Relaxed structures from a DFT study of the aqueous cleavage of the Si-H bond of Si(OH)3-H by OH⁻; 3 further explicit waters

They can include metastable forms and fragments. Learned potentials proposed many of the starting structures.

The reactants' complex (11 H, 7 O and 1 Si atoms, charge -1, singlet), relaxed in B3LYP-D4 in a continuum of water:
19
pbc="F F F"
O 1.958 0.916 -1.018
Si 1.427 -0.656 -1.186
O 0.176 -0.67 -2.292
O 1.022 -1.322 0.208
H 2.536 -1.337 -1.897
O -1.534 -1.71 0.65
O -0.078 2.17 0.463
O 0.804 0.266 2.291
O -1.947 0.501 -0.849
H 1.327 1.496 -0.53
H -0.655 -0.262 -1.966
H -0.537 -1.609 0.496
H -1.657 -1.588 1.603
H 0.171 1.588 1.22
H -0.822 1.698 0.03
H 0.956 -0.362 1.513
H 1.688 0.492 2.615
H -1.971 -0.29 -0.247
H -2.864 0.678 -1.104

The products' complex (11 H, 7 O and 1 Si atoms, charge -1, singlet), relaxed in B3LYP-D4 in a continuum of water:
19
pbc="F F F"
O -0.663 0.556 0.64
Si 0.417 -0.51 1.091
O 1.842 0.137 1.658
O 0.882 -1.563 -0.098
H 2.977 1.377 -1.06
O -0.164 -1.373 2.39
O -2.39 0.049 -1.225
O -0.084 3.124 0.522
O -1.107 -2.247 -1.871
H -0.28 2.138 0.585
H 2.376 0.615 1.007
H 0.19 -1.839 -0.748
H 0.389 -2.102 2.707
H -3.247 -0.093 -0.797
H -1.742 0.26 -0.469
H 0.682 3.258 1.097
H 2.388 1.837 -0.912
H -0.812 -2.193 -2.792
H -1.656 -1.431 -1.725

An intermediate (11 H, 7 O and 1 Si atoms, charge -1, singlet), relaxed in B3LYP-D4 in a continuum of water:
19
pbc="F F F"
O 0.615 1.331 -0.466
Si 1.223 -0.234 -0.831
O 2.87 -0.647 -0.638
O 0.15 -1.474 -1.347
H 1.47 0.201 -2.294
O 0.922 -0.646 0.85
O -1.328 2.391 1.118
O -2.404 -1.575 -0.249
O -1.464 -0.259 2.056
H 0.635 1.895 -1.252
H 3.363 -0.532 -1.463
H 0.097 -1.517 -2.313
H 1.244 -1.529 1.076
H -0.591 2.028 0.562
H -0.898 2.999 1.738
H -2.229 -1.12 0.604
H -1.518 -1.571 -0.68
H -1.586 0.697 1.873
H -0.57 -0.436 1.655

An intermediate (11 H, 7 O and 1 Si atoms, charge -1, singlet), relaxed in B3LYP-D4 in a continuum of water:
19
pbc="F F F"
O -1.833 0.263 1.054
Si -0.749 -0.883 1.472
O 0.694 -0.241 1.9
O -0.563 -2.016 0.307
H 0.879 1.069 -1.909
O -1.417 -1.592 2.794
O 2.381 0.353 -0.093
O -0.964 2.128 -0.655
O -0.139 -1.155 -2.189
H -1.523 0.981 0.434
H 1.343 -0.017 1.176
H -0.412 -1.707 -0.63
H -0.949 -2.335 3.201
H 2.942 1.115 0.118
H 1.785 0.672 -0.85
H -0.573 2.89 -0.2
H -0.194 1.714 -1.17
H 0.269 -0.23 -2.104
H -0.976 -1.011 -2.657
